Relaxed structures from a DFT study of Cl substituting for Al at the coincidence interface of Al3Sc(111) with Ru(0001)

They can include metastable forms and reference structures, such as a clean host or a free molecule. Learned potentials proposed many of the starting structures, and made any amorphous part.

A slab (Al53ClRu52Sc18), relaxed in r2SCAN with the first 25 atoms held:
124
Lattice="8.6688 5.0049 0 -8.6688 5.0049 0 0 0 33.41" pbc="T T F"
Ru -1.451 5.388 12.631
Ru 0.715 7.212 12.631
Ru -1.948 8.176 12.631
Ru -0.724 2.643 12.686
Ru -3.372 3.462 12.69
Ru 3.98 3.913 12.686
Ru -5.941 4.21 12.686
Ru 1.166 4.573 12.726
Ru 6.014 5.797 12.69
Ru -3.962 6.317 12.726
Ru 3.343 6.512 12.69
Ru 0.112 9.886 12.726
Ru 1.995 1.92 12.762
Al 3.46 2.649 14.802
Al -2.259 2.723 14.794
Al 0.631 2.825 14.802
Al 4.817 5.203 14.794
Al -6.775 5.292 14.802
Al 3.427 7.845 14.794
Al -0.731 5.261 14.937
Al -2.418 7.616 14.937
Al 0.465 7.899 14.937
Sc -3.725 5.145 14.993
Sc 7.647 5.262 14.993
Sc 2.063 5.365 14.993
Cl 0.438 1.524 4.579
Ru -1.085 1.162 6.494
Ru 3.604 2.33 6.506
Ru 0.886 3.034 6.493
Ru -1.832 3.88 6.506
Ru 5.527 4.213 6.505
Ru -4.42 4.608 6.505
Ru 2.903 5.012 6.507
Ru -7.138 5.392 6.493
Ru 0.202 5.791 6.501
Ru -2.448 6.546 6.503
Ru 4.857 6.925 6.507
Ru 2.236 7.671 6.507
Ru -0.452 8.401 6.502
Ru 2.012 1.92 8.518
Ru -0.681 2.686 8.519
Ru -3.347 3.466 8.525
Ru 3.99 3.851 8.522
Ru -5.987 4.226 8.512
Ru 1.32 4.605 8.507
Ru -1.349 5.377 8.512
Ru 5.997 5.77 8.515
Ru -4.016 6.168 8.521
Ru 3.328 6.53 8.527
Ru 0.674 7.293 8.509
Ru -2 8.1 8.511
Ru 0.009 9.986 8.518
Ru -1.088 1.123 10.603
Ru 3.533 2.324 10.618
Ru 0.874 3.054 10.607
Ru -1.797 3.831 10.609
Ru 5.551 4.251 10.612
Ru -4.447 4.656 10.618
Ru 2.84 4.982 10.616
Ru -7.092 5.386 10.608
Ru 0.195 5.743 10.585
Ru -2.46 6.574 10.582
Ru 4.887 6.926 10.598
Ru 2.231 7.693 10.612
Ru -0.417 8.456 10.581
Al 0.55 1.098 17.28
Al -3.779 3.569 17.306
Sc -0.882 3.573 17.3
Al 1.999 3.587 17.282
Sc 4.859 3.59 17.293
Al -5.237 6.095 17.281
Al -2.319 6.084 17.316
Al 0.548 6.118 17.317
Al 3.454 6.114 17.306
Al 6.306 6.099 17.309
Al -0.917 8.583 17.32
Sc 2.003 8.62 17.293
Sc 1.99 1.927 19.649
Al -0.897 1.928 19.675
Al -5.236 4.427 19.665
Al -2.332 4.42 19.683
Al 0.547 4.425 19.671
Al 3.437 4.426 19.664
Al 6.313 4.422 19.679
Al -3.79 6.927 19.66
Sc -0.898 6.926 19.67
Al 1.993 6.941 19.673
Sc 4.883 6.932 19.658
Al 0.546 9.435 19.667
Al -2.335 2.764 22.045
Al 0.538 2.763 22.041
Al 3.431 2.761 22.024
Al -6.681 5.277 22.039
Sc -3.795 5.264 22.036
Sc 1.993 5.264 22.036
Al 4.879 5.276 22.043
Sc 7.769 5.259 22.041
Al -2.353 7.763 22.023
Al 0.554 7.765 22.021
Al 3.439 7.767 22.026
Al -0.9 5.259 22.053
Sc 2 8.602 24.348
Al 0.524 1.068 24.439
Al -3.78 3.608 24.429
Al 1.977 3.609 24.429
Sc 4.864 3.595 24.35
Al -2.38 6.1 24.42
Al 0.574 6.103 24.418
Al 6.342 6.074 24.442
Al -0.901 8.608 24.406
Sc -0.901 3.586 24.451
Al -5.21 6.086 24.454
Al 3.403 6.085 24.458
Sc 1.936 1.962 26.747
Sc -0.904 6.967 26.708
Sc 4.925 6.966 26.746
Al 6.313 4.399 26.838
Al -2.474 4.586 26.785
Al 0.669 4.59 26.786
Al 0.547 9.407 26.831
Al -5.251 4.471 26.908
Al 3.443 4.474 26.905
Al -3.819 6.965 26.897
Al 2.015 6.968 26.9
